Relaxed structures: Pca21 PtGeSe(010) on P4mm PbTiO3(210)

2 cells of PtGeSe(010) on 2 of PbTiO3(210), with [10-1] along [001]; the film is strained by +2.3% and −3.0% in the plane and +0.5% along its normal. The learned potential PET-MAD placed the film on the substrate, for up to three pairs of terminations. DFT then relaxed up to 6 Å on each side of the interface, with the rest of the substrate held and the rest of the film rigid, and the same atoms of each slab alone.

The interface (32 Ge, 66 O, 22 Pb, 32 Pt, 32 Se and 22 Ti atoms), relaxed in r2SCAN+rVV10:
206
Lattice="8.2659 0 0 0 8.7102 0 0 0 57.6" pbc="T T F"
O 2.487 1.316 7.133
O 6.62 1.316 7.133
Pb 0.225 5.2 7.539
Pb 4.358 5.2 7.539
O 2.536 7.063 8.143
O 6.669 7.063 8.143
O 0.367 2.899 8.179
O 4.5 2.899 8.179
Pb 3.989 0.124 8.327
Pb 8.121 0.124 8.327
Ti 2.187 2.605 8.298
Ti 6.32 2.605 8.298
O 2.481 4.507 8.645
O 6.614 4.507 8.645
O 0.429 6.029 9.717
O 4.562 6.029 9.717
Ti 2.269 6.264 9.753
Ti 6.402 6.264 9.753
O 2.516 1.748 9.882
O 6.649 1.748 9.882
O 2.512 7.815 10.787
O 6.644 7.815 10.787
Pb 0.052 3.524 10.866
Pb 4.185 3.524 10.866
Ti 2.203 0.833 11.59
Ti 6.336 0.833 11.59
O 0.447 0.874 11.634
O 4.58 0.874 11.634
O 2.556 5.167 11.554
O 6.689 5.167 11.554
O 2.542 2.613 12.455
O 6.676 2.613 12.455
Pb 0.016 6.968 12.455
Pb 4.149 6.968 12.455
O 2.542 0 13.326
O 6.676 0 13.326
O 0.443 4.355 13.326
Ti 2.231 4.355 13.326
O 4.576 4.355 13.326
Ti 6.364 4.355 13.326
Pb 0.016 1.742 14.197
Pb 4.149 1.742 14.197
O 2.542 6.097 14.197
O 6.676 6.097 14.197
O 2.542 3.484 15.068
O 6.676 3.484 15.068
O 0.443 7.839 15.068
Ti 2.231 7.839 15.068
O 4.576 7.839 15.068
Ti 6.364 7.839 15.068
O 2.542 0.871 15.939
O 6.676 0.871 15.939
Pb 0.016 5.226 15.939
Pb 4.149 5.226 15.939
O 0.443 2.613 16.81
Ti 2.231 2.613 16.81
O 4.576 2.613 16.81
Ti 6.364 2.613 16.81
O 2.542 6.968 16.81
O 6.676 6.968 16.81
Pb 0.016 0 17.681
Pb 4.149 0 17.681
O 2.542 4.355 17.681
O 6.676 4.355 17.681
O 2.542 1.742 18.552
O 6.676 1.742 18.552
O 0.443 6.097 18.552
Ti 2.231 6.097 18.552
O 4.576 6.097 18.552
Ti 6.364 6.097 18.552
Pb 0.016 3.484 19.423
Pb 4.149 3.484 19.423
O 2.542 7.839 19.423
O 6.676 7.839 19.423
O 0.443 0.871 20.294
Ti 2.231 0.871 20.294
O 4.576 0.871 20.294
Ti 6.364 0.871 20.294
O 2.542 5.226 20.294
O 6.676 5.226 20.294
O 2.565 2.617 21.198
O 6.686 2.621 21.235
Pb 0.004 6.994 21.204
Pb 4.138 6.963 21.187
O 2.563 0.028 21.983
O 6.669 0.05 21.997
Ti 6.393 4.419 22.05
O 0.455 4.343 22.099
Ti 2.227 4.407 22.053
O 4.632 4.365 22.066
Pb 4.213 1.593 22.687
Pb 0.034 1.645 22.8
O 2.542 6.135 22.795
O 6.682 6.103 22.889
O 0.339 7.834 23.659
O 4.536 7.804 23.739
O 2.623 3.612 23.861
Ti 6.364 7.799 23.92
Ti 2.144 7.867 23.852
O 6.666 3.575 24.064
O 2.338 0.94 24.524
O 6.53 0.947 24.571
Pb 4.173 5.592 24.663
Pb 0.109 5.538 24.86
Ti 2.693 2.531 25.319
O 2.259 6.812 25.29
Ti 6.287 2.468 25.418
O 6.584 6.941 25.459
O 4.537 2.594 25.9
O 1.448 3.198 26.37
Se 7.602 1.223 27.547
Se 2.544 0.184 27.581
Se 6.664 4.523 27.573
Se 3.489 5.549 27.669
Pt 5.537 2.337 28.446
Pt 1.468 2.401 28.397
Pt 5.588 6.73 28.431
Pt 1.454 6.727 28.459
Ge 4.466 0.164 29.037
Ge 0.385 4.539 29.02
Ge 7.649 7.878 29.02
Ge 3.517 3.542 29.069
Ge 1.456 1.332 30.547
Ge 6.598 2.337 30.622
Ge 5.58 5.675 30.625
Ge 2.457 6.698 30.672
Pt 3.463 0.144 31.306
Pt 7.66 0.222 31.272
Pt 7.607 4.499 31.281
Pt 3.511 4.566 31.31
Se 4.591 2.333 32.048
Se 0.444 6.692 32.046
Se 1.428 3.313 32.062
Se 5.571 7.684 32.06
Se 2.522 0.174 33.728
Se 7.617 1.151 33.717
Se 6.655 4.529 33.728
Se 3.485 5.506 33.717
Pt 5.506 2.336 34.483
Pt 1.429 2.409 34.489
Pt 1.373 6.691 34.483
Pt 5.562 6.764 34.489
Ge 4.475 0.178 35.192
Ge 3.487 3.534 35.2
Ge 0.342 4.533 35.192
Ge 7.62 7.889 35.2
Ge 1.42 1.354 36.71
Ge 6.545 2.356 36.718
Ge 5.553 5.709 36.71
Ge 2.412 6.711 36.718
Pt 3.44 0.159 37.427
Pt 7.629 0.228 37.422
Pt 7.573 4.515 37.427
Pt 3.496 4.583 37.422
Se 4.589 2.35 38.182
Se 1.415 3.332 38.192
Se 0.456 6.705 38.182
Se 5.548 7.687 38.192
Se 2.522 0.174 39.849
Se 7.617 1.151 39.838
Se 6.655 4.529 39.849
Se 3.485 5.506 39.838
Pt 5.506 2.336 40.604
Pt 1.429 2.409 40.609
Pt 1.373 6.691 40.604
Pt 5.562 6.764 40.609
Ge 4.475 0.178 41.313
Ge 3.487 3.534 41.321
Ge 0.342 4.533 41.313
Ge 7.62 7.889 41.321
Ge 1.42 1.354 42.831
Ge 6.545 2.356 42.839
Ge 5.553 5.709 42.831
Ge 2.412 6.711 42.839
Pt 3.44 0.159 43.548
Pt 7.629 0.228 43.543
Pt 7.573 4.515 43.548
Pt 3.496 4.583 43.543
Se 4.589 2.35 44.303
Se 1.415 3.332 44.312
Se 0.456 6.705 44.303
Se 5.548 7.687 44.312
Se 2.517 0.153 45.976
Se 7.635 1.153 45.972
Se 6.649 4.508 45.976
Se 3.502 5.508 45.972
Pt 5.543 2.317 46.725
Pt 1.45 2.381 46.732
Pt 1.41 6.672 46.725
Pt 5.583 6.736 46.732
Ge 4.523 0.157 47.382
Ge 3.522 3.483 47.403
Ge 0.39 4.512 47.382
Ge 7.655 7.838 47.403
Ge 1.442 1.348 49.021
Ge 6.552 2.328 49.029
Ge 5.574 5.703 49.021
Ge 2.419 6.683 49.029
Pt 7.623 0.149 49.578
Pt 3.511 0.154 49.569
Pt 3.49 4.504 49.578
Pt 7.644 4.509 49.569
Se 4.576 2.342 50.446
Se 0.444 6.697 50.446
Se 1.393 3.333 50.482
Se 5.526 7.688 50.482

The strained slab of Pca21 PtGeSe(010) alone (32 Ge, 32 Pt and 32 Se atoms), relaxed in r2SCAN+rVV10:
96
Lattice="8.2659 0 0 0 8.7102 0 0 0 36" pbc="T T F"
Se 2.478 0.238 6.543
Se 7.552 1.21 6.503
Se 6.612 4.593 6.543
Se 3.419 5.565 6.503
Pt 1.404 2.377 7.432
Pt 5.555 2.381 7.441
Pt 1.422 6.736 7.441
Pt 5.537 6.732 7.432
Ge 4.456 0.195 7.982
Ge 3.487 3.578 7.995
Ge 0.323 4.55 7.982
Ge 7.62 7.934 7.995
Ge 1.448 1.321 9.602
Ge 6.585 2.366 9.625
Ge 5.581 5.677 9.603
Ge 2.452 6.721 9.625
Pt 3.47 0.17 10.273
Pt 7.633 0.239 10.264
Pt 7.603 4.525 10.272
Pt 3.5 4.594 10.264
Se 4.577 2.363 11.029
Se 1.427 3.347 11.035
Se 0.444 6.718 11.029
Se 5.559 7.702 11.035
Se 2.513 0.205 12.713
Se 7.608 1.181 12.702
Se 6.646 4.56 12.713
Se 3.475 5.536 12.702
Pt 1.42 2.439 13.473
Pt 5.497 2.366 13.468
Pt 1.364 6.722 13.468
Pt 5.553 6.795 13.473
Ge 4.466 0.209 14.177
Ge 3.478 3.564 14.185
Ge 0.333 4.564 14.177
Ge 7.611 7.92 14.185
Ge 1.411 1.385 15.695
Ge 6.536 2.386 15.703
Ge 5.544 5.74 15.695
Ge 2.403 6.741 15.703
Pt 3.431 0.19 16.412
Pt 7.62 0.258 16.407
Pt 7.564 4.545 16.412
Pt 3.487 4.613 16.407
Se 4.58 2.38 17.167
Se 1.406 3.362 17.176
Se 0.447 6.736 17.167
Se 5.539 7.717 17.176
Se 2.513 0.205 18.834
Se 7.608 1.181 18.823
Se 6.646 4.56 18.834
Se 3.475 5.536 18.823
Pt 1.42 2.439 19.594
Pt 5.497 2.366 19.589
Pt 1.364 6.722 19.589
Pt 5.553 6.795 19.594
Ge 4.466 0.209 20.297
Ge 3.478 3.564 20.306
Ge 0.333 4.564 20.297
Ge 7.611 7.92 20.306
Ge 1.411 1.385 21.815
Ge 6.536 2.386 21.824
Ge 5.544 5.74 21.815
Ge 2.403 6.741 21.824
Pt 3.431 0.19 22.532
Pt 7.62 0.258 22.527
Pt 7.564 4.545 22.532
Pt 3.487 4.613 22.527
Se 4.58 2.38 23.287
Se 1.406 3.362 23.297
Se 0.447 6.736 23.287
Se 5.539 7.717 23.297
Se 2.507 0.184 24.96
Se 7.626 1.183 24.956
Se 6.64 4.539 24.96
Se 3.493 5.538 24.956
Pt 5.533 2.348 25.71
Pt 1.441 2.412 25.717
Pt 1.401 6.703 25.71
Pt 5.574 6.767 25.717
Ge 4.514 0.187 26.366
Ge 3.513 3.514 26.388
Ge 0.381 4.543 26.366
Ge 7.646 7.869 26.388
Ge 1.433 1.379 28.006
Ge 6.543 2.359 28.014
Ge 5.565 5.734 28.006
Ge 2.41 6.714 28.014
Pt 3.502 0.184 28.553
Pt 7.614 0.179 28.563
Pt 3.481 4.534 28.563
Pt 7.635 4.54 28.553
Se 4.567 2.372 29.431
Se 0.434 6.728 29.431
Se 1.384 3.363 29.467
Se 5.516 7.718 29.467

The interface (32 Ge, 66 O, 22 Pb, 32 Pt, 32 Se and 22 Ti atoms), relaxed in r2SCAN+rVV10:
206
Lattice="8.2659 0 0 0 8.7102 0 0 0 57.6" pbc="T T F"
O 0.549 2.516 7.119
O 4.681 2.516 7.119
O 2.388 7.176 7.511
O 6.521 7.176 7.511
Ti 2.258 2.722 7.576
Ti 6.391 2.722 7.576
O 2.443 4.346 8.249
O 6.576 4.346 8.249
Pb 0.102 8.415 8.163
Pb 4.235 8.415 8.163
O 2.506 1.66 8.996
O 6.639 1.66 8.996
Ti 2.212 6.16 8.955
Ti 6.345 6.16 8.955
O 0.398 6.185 9.155
O 4.53 6.185 9.155
O 2.563 7.834 10.049
O 6.696 7.834 10.049
Pb 0.036 3.622 10.107
Pb 4.169 3.622 10.107
O 0.466 0.871 10.812
O 4.599 0.871 10.812
Ti 2.231 0.823 10.852
Ti 6.364 0.823 10.852
O 2.557 5.187 10.871
O 6.69 5.187 10.871
O 2.568 2.607 11.688
O 6.701 2.607 11.688
Pb 0.001 6.95 11.68
Pb 4.134 6.95 11.68
O 2.542 0 12.59
O 6.676 0 12.59
O 0.443 4.355 12.59
Ti 2.231 4.355 12.59
O 4.576 4.355 12.59
Ti 6.364 4.355 12.59
Pb 0.016 1.742 13.461
Pb 4.149 1.742 13.461
O 2.542 6.097 13.461
O 6.676 6.097 13.461
O 2.542 3.484 14.332
O 6.676 3.484 14.332
O 0.443 7.839 14.332
Ti 2.231 7.839 14.332
O 4.576 7.839 14.332
Ti 6.364 7.839 14.332
O 2.542 0.871 15.203
O 6.676 0.871 15.203
Pb 0.016 5.226 15.203
Pb 4.149 5.226 15.203
O 0.443 2.613 16.074
Ti 2.231 2.613 16.074
O 4.576 2.613 16.074
Ti 6.364 2.613 16.074
O 2.542 6.968 16.074
O 6.676 6.968 16.074
Pb 0.016 0 16.945
Pb 4.149 0 16.945
O 2.542 4.355 16.945
O 6.676 4.355 16.945
O 2.542 1.742 17.816
O 6.676 1.742 17.816
O 0.443 6.097 17.816
Ti 2.231 6.097 17.816
O 4.576 6.097 17.816
Ti 6.364 6.097 17.816
Pb 0.016 3.484 18.687
Pb 4.149 3.484 18.687
O 2.542 7.839 18.687
O 6.676 7.839 18.687
O 0.443 0.871 19.558
Ti 2.231 0.871 19.558
O 4.576 0.871 19.558
Ti 6.364 0.871 19.558
O 2.542 5.226 19.558
O 6.676 5.226 19.558
O 2.531 2.618 20.44
O 6.664 2.629 20.435
Pb 0.001 6.938 20.431
Pb 4.155 6.931 20.421
O 2.549 0.069 21.328
O 6.66 0.076 21.317
O 0.445 4.349 21.261
O 4.573 4.332 21.274
Ti 2.203 4.379 21.298
Ti 6.335 4.379 21.313
Pb 0.075 1.717 22.024
O 6.588 6.15 22.013
Pb 4.203 1.705 22.056
O 2.497 6.125 22.086
Ti 2.265 7.699 23.03
Ti 6.359 7.669 23.04
O 0.432 7.922 23.026
O 2.503 3.561 23.089
O 6.658 3.606 23.117
O 4.522 7.867 23.089
O 2.554 0.777 24.14
O 6.532 0.781 24.113
O 0.427 2.357 24.552
Ti 2.205 2.613 24.626
Ti 6.312 2.594 24.599
Pb 3.96 5.131 24.628
O 4.508 2.526 24.655
O 2.502 6.944 24.733
O 6.659 6.886 24.658
Pb 8.225 5.056 24.833
Pb 0.155 8.644 25.227
Pb 4.286 8.576 25.335
O 2.385 3.932 25.933
O 6.871 3.565 26.064
Se 4.445 2.213 27.632
Se 5.347 5.706 27.599
Se 0.314 6.622 27.603
Se 1.358 1.301 27.655
Pt 6.477 3.453 28.337
Pt 2.354 3.496 28.371
Pt 2.354 7.802 28.488
Pt 6.46 7.83 28.458
Ge 7.554 1.288 28.992
Ge 0.263 4.615 29.002
Ge 3.4 5.632 29.03
Ge 4.399 0.288 29.11
Ge 2.328 2.458 30.564
Ge 5.471 3.459 30.552
Ge 6.432 6.758 30.645
Ge 1.305 7.817 30.68
Pt 0.298 1.282 31.277
Pt 4.385 1.351 31.311
Pt 4.413 5.599 31.296
Pt 0.249 5.672 31.274
Se 7.432 3.458 32.034
Se 6.467 0.092 32.054
Se 2.323 4.437 32.053
Se 3.311 7.81 32.07
Se 1.23 1.295 33.726
Se 4.401 2.272 33.715
Se 5.363 5.65 33.726
Se 0.268 6.627 33.715
Pt 2.323 3.53 34.487
Pt 6.512 3.457 34.481
Pt 2.379 7.812 34.481
Pt 6.456 7.885 34.487
Ge 4.398 0.3 35.199
Ge 7.544 1.299 35.19
Ge 0.265 4.655 35.199
Ge 3.411 5.654 35.19
Ge 2.332 2.475 36.708
Ge 5.473 3.476 36.716
Ge 6.465 6.83 36.708
Ge 1.341 7.832 36.716
Pt 0.313 1.28 37.425
Pt 4.389 1.349 37.42
Pt 4.446 5.635 37.425
Pt 0.257 5.704 37.42
Se 6.47 0.097 38.19
Se 7.43 3.471 38.18
Se 2.337 4.452 38.19
Se 3.297 7.826 38.18
Se 1.23 1.295 39.847
Se 4.401 2.272 39.836
Se 5.363 5.65 39.847
Se 0.268 6.627 39.836
Pt 2.323 3.53 40.608
Pt 6.512 3.457 40.602
Pt 2.379 7.812 40.602
Pt 6.456 7.885 40.608
Ge 4.398 0.3 41.319
Ge 7.544 1.299 41.311
Ge 0.265 4.655 41.319
Ge 3.411 5.654 41.311
Ge 2.332 2.475 42.829
Ge 5.473 3.476 42.837
Ge 6.465 6.83 42.829
Ge 1.341 7.832 42.837
Pt 0.313 1.28 43.546
Pt 4.389 1.349 43.541
Pt 4.446 5.635 43.546
Pt 0.257 5.704 43.541
Se 6.47 0.097 44.311
Se 7.43 3.471 44.301
Se 2.337 4.452 44.311
Se 3.297 7.826 44.301
Se 1.236 1.274 45.974
Se 4.384 2.274 45.97
Se 5.369 5.629 45.974
Se 0.251 6.629 45.97
Pt 6.476 3.438 46.724
Pt 2.303 3.502 46.731
Pt 2.343 7.793 46.724
Pt 6.436 7.857 46.731
Ge 4.364 0.249 47.402
Ge 7.495 1.278 47.38
Ge 0.231 4.604 47.402
Ge 3.362 5.633 47.38
Ge 2.311 2.469 49.02
Ge 5.466 3.449 49.028
Ge 6.444 6.824 49.02
Ge 1.333 7.804 49.028
Pt 0.241 1.275 49.567
Pt 4.396 1.27 49.576
Pt 0.263 5.625 49.576
Pt 4.374 5.63 49.567
Se 7.442 3.463 50.444
Se 3.309 7.818 50.444
Se 6.493 0.098 50.481
Se 2.36 4.453 50.481
